Relaxed structures: P4/mmm TiAl(001) on Ia-3 In2O3(110)

9 cells of TiAl(001) on 1 of In2O3(110), with [100] along [1-1-1]; the film is strained by +4.4% and −1.6% in the plane and −1.7% along its normal. The learned potential PET-MAD placed the film on the substrate, for up to three pairs of terminations. DFT then relaxed up to 6 Å on each side of the interface, with the rest of the substrate held and the rest of the film rigid, and the same atoms of each slab alone.

The strained slab of P4/mmm TiAl(001) alone (27 Al and 27 Ti atoms), relaxed in r2SCAN+rVV10:
54
Lattice="8.7904 0 0 -2.9301 8.2877 0 0 0 23.04" pbc="T T F"
Ti 0.106 0.125 6.61
Ti 3.037 0.125 6.611
Ti 5.968 0.126 6.611
Ti 0.106 2.886 6.611
Ti 3.037 2.885 6.611
Ti 5.967 2.886 6.611
Ti 0.107 5.65 6.61
Ti 3.038 5.649 6.61
Ti 5.966 5.648 6.61
Al 1.572 1.505 8.515
Al 4.503 1.505 8.516
Al 7.433 1.505 8.516
Al -1.358 4.268 8.515
Al 1.572 4.268 8.515
Al 4.502 4.268 8.515
Al -1.359 7.03 8.515
Al 1.573 7.031 8.515
Al 4.502 7.03 8.515
Ti 0.107 0.123 10.529
Ti 3.037 0.123 10.529
Ti 5.968 0.124 10.529
Ti 0.107 2.887 10.529
Ti 3.037 2.886 10.529
Ti 5.968 2.886 10.529
Ti 0.107 5.649 10.528
Ti 3.037 5.649 10.529
Ti 5.968 5.649 10.529
Al 1.573 1.505 12.501
Al 4.503 1.505 12.501
Al 7.433 1.505 12.501
Al -1.357 4.267 12.501
Al 1.573 4.267 12.501
Al 4.503 4.267 12.501
Al -1.357 7.03 12.501
Al 1.573 7.03 12.501
Al 4.503 7.03 12.501
Ti 0.106 0.124 14.5
Ti 3.036 0.124 14.5
Ti 5.967 0.124 14.5
Ti 0.106 2.886 14.5
Ti 3.036 2.886 14.5
Ti 5.967 2.886 14.5
Ti 0.106 5.649 14.5
Ti 3.036 5.649 14.5
Ti 5.967 5.649 14.5
Al 1.571 1.505 16.377
Al 4.501 1.505 16.377
Al 7.431 1.505 16.377
Al -1.359 4.267 16.377
Al 1.571 4.267 16.377
Al 4.501 4.267 16.377
Al -1.359 7.03 16.377
Al 1.571 7.03 16.377
Al 4.501 7.03 16.377

The interface (27 Al, 48 In, 72 O and 27 Ti atoms), relaxed in r2SCAN+rVV10:
174
Lattice="8.7904 0 0 -2.9301 8.2877 0 0 0 46.08" pbc="T T F"
O 5.238 4.043 6.998
O 7.971 2.082 7.056
O 3.271 1.745 7.228
O 2.665 6.654 7.227
In 1.256 2.319 7.296
In -1.455 4.167 7.418
In 1.458 8.286 7.41
O 0.714 4.318 7.51
O -2.014 6.248 7.53
In 4.649 6.015 7.587
In 4.574 2.972 8.739
O 0.418 7.234 8.924
O 5.415 0.959 8.983
O 0.979 1.196 9.019
In 1.666 5.467 8.999
In 7.533 1.316 9.073
O 3.728 4.884 9.229
O 4.901 7.501 9.222
O 6.699 3.355 9.305
In -1.678 7.342 9.32
O 0.862 4.142 10.519
O 3.621 2.295 10.579
In 4.191 0.141 10.656
O 6.532 5.861 10.823
In 1.471 2.06 10.917
In 4.378 6.213 10.883
O 2.234 6.554 10.918
In -1.255 3.996 11.132
O 8.112 1.843 11.151
O -0.832 8.263 11.204
In 1.661 5.041 12.424
O 5.007 0.755 12.505
O 5.007 7.531 12.501
O 3.887 4.938 12.565
In 4.199 2.83 12.665
In -1.662 6.974 12.665
O 1.973 2.9 12.824
O 6.29 3.239 12.764
O -0.429 5.159 12.828
In 7.129 1.175 12.905
O -0.69 8.175 14.136
O 1.973 6.181 14.199
In 4.199 6.355 14.218
O -0.429 2.224 14.395
In 4.395 0 14.459
In -1.465 4.144 14.459
O 6.29 6.064 14.523
In 1.661 1.933 14.7
O 3.887 2.107 14.719
O 6.55 0.113 14.782
In -1.269 7.113 16.013
O 6.29 3.129 16.09
O 3.887 5.387 16.094
O -0.429 5.049 16.154
In 7.522 1.314 16.253
In 1.661 5.458 16.253
O 0.853 0.757 16.417
O 1.973 3.35 16.353
O 0.853 7.533 16.413
In 4.199 3.247 16.494
O 3.783 8.286 17.724
In 7.129 4.283 17.807
O -2.24 6.439 17.788
O 3.62 1.735 17.984
In 1.465 2.072 18.048
In 4.395 6.216 18.048
O -0.69 2.408 18.111
O 2.24 5.992 18.307
In 1.661 8.149 18.288
O 5.007 4.146 18.371
In 7.522 0.897 19.601
O 0.957 0.794 19.742
O 2.077 3.387 19.678
O -0.853 4.899 19.682
In 4.199 2.83 19.842
In -1.662 6.974 19.842
O 0.429 7.383 19.942
O 5.431 1.015 20.006
O 4.903 7.044 20.002
In 1.269 5.319 20.083
O 5.17 4.031 21.313
O 7.833 2.037 21.377
In 1.269 2.211 21.396
In 4.395 0 21.636
In -1.465 4.144 21.636
O 2.501 6.368 21.573
O 3.36 1.92 21.7
In 4.592 6.077 21.877
O -1.973 6.25 21.896
O 0.69 4.257 21.96
O 0.948 1.219 23.241
In 4.588 2.97 23.161
In 7.501 1.234 23.347
O 0.454 7.291 23.307
O 5.414 0.923 23.359
In 1.659 5.48 23.432
O 6.707 3.375 23.578
O 3.737 4.865 23.551
O 4.961 7.416 23.639
In -1.625 7.368 23.658
O 3.626 2.302 25.041
In 4.228 0.215 25.057
In 1.468 2.084 25.11
O 0.874 4.194 25.144
O 2.347 6.704 25.213
O -1.996 5.847 25.265
In 4.477 6.049 25.297
O 8.1 1.829 25.376
In -1.288 3.899 25.446
O 2.099 0.091 25.525
In 3.853 3.525 26.841
In 1.63 5.479 26.818
O 5.188 7.442 26.938
O 5.99 3.259 27.049
In -1.348 6.962 26.985
In 7.294 1.097 27.122
O 5.137 0.518 27.362
O -0.529 3.911 27.988
O 1.506 1.449 28.276
Ti 6.423 4.38 28.61
O 4.926 5.52 28.62
Ti 5.48 2.043 28.944
Ti 5.161 7.383 28.899
Ti 2.211 7.73 28.962
Ti -0.067 2.359 29.16
Ti 3.157 5.083 29.245
Ti 0.145 5.313 29.195
Ti 2.683 2.402 29.416
Ti -0.579 8.081 29.417
Al 7.011 0.877 31.105
Al 4.17 0.929 31.217
Al 7.122 3.633 31.166
Al 1.203 3.736 31.217
Al 4.312 3.659 31.24
Al -1.777 6.383 31.171
Al 1.035 0.942 31.33
Al 1.247 6.512 31.261
Al 4.055 6.516 31.354
Ti -0.296 2.301 33.228
Ti 2.684 2.311 33.215
Ti 5.616 2.299 33.243
Ti 5.656 5.045 33.225
Ti -0.239 5.079 33.202
Ti 2.698 5.061 33.208
Ti -0.315 7.846 33.178
Ti 5.531 7.807 33.245
Ti 2.625 7.848 33.277
Al 1.196 0.922 35.207
Al 4.127 0.922 35.207
Al 7.057 0.922 35.207
Al 1.196 3.684 35.207
Al 4.127 3.684 35.207
Al 7.057 3.684 35.207
Al -1.734 6.447 35.207
Al 1.196 6.447 35.207
Al 4.127 6.447 35.207
Ti -0.27 2.303 37.206
Ti 2.66 2.303 37.206
Ti 5.59 2.303 37.206
Ti -0.27 5.066 37.206
Ti 2.66 5.066 37.206
Ti 5.59 5.066 37.206
Ti -0.27 7.828 37.206
Ti 2.66 7.828 37.206
Ti 5.59 7.828 37.206
Al 1.195 0.922 39.083
Al 4.125 0.922 39.083
Al 7.055 0.922 39.083
Al 1.195 3.684 39.083
Al 4.125 3.684 39.083
Al 7.055 3.684 39.083
Al -1.736 6.447 39.083
Al 1.195 6.447 39.083
Al 4.125 6.447 39.083
